Relaxed crystal structures

Tl2SnSe5 (I4/mcm), relaxed in r2SCAN:
{"group": "I4/mcm", "cell": {"a": 8.053, "c": 14.039}, "sites": [["Tl", "4a", 0, 0, 0.25], ["Tl", "4c", 0, 0, 0], ["Sn", "4b", 0, 0.5, 0.25], ["Se", "4d", 0, 0.5, 0], ["Se", "16l", 0.1708, 0.6708, 0.1317]]}

TlAuSe2 (Pmmm), relaxed in r2SCAN:
{"group": "Pmmm", "cell": {"a": 6.962, "b": 4.474, "c": 3.683}, "sites": [["Tl", "1f", 0.5, 0.5, 0], ["Au", "1a", 0, 0, 0], ["Se", "2j", 0.2404, 0, 0.5]]}

TlGaSe2 (I-4m2), relaxed in r2SCAN:
{"group": "I-4m2", "cell": {"a": 3.866, "c": 14.101}, "sites": [["Tl", "2a", 0, 0, 0], ["Ga", "2c", 0, 0.5, 0.25], ["Se", "4e", 0, 0, 0.3552]]}
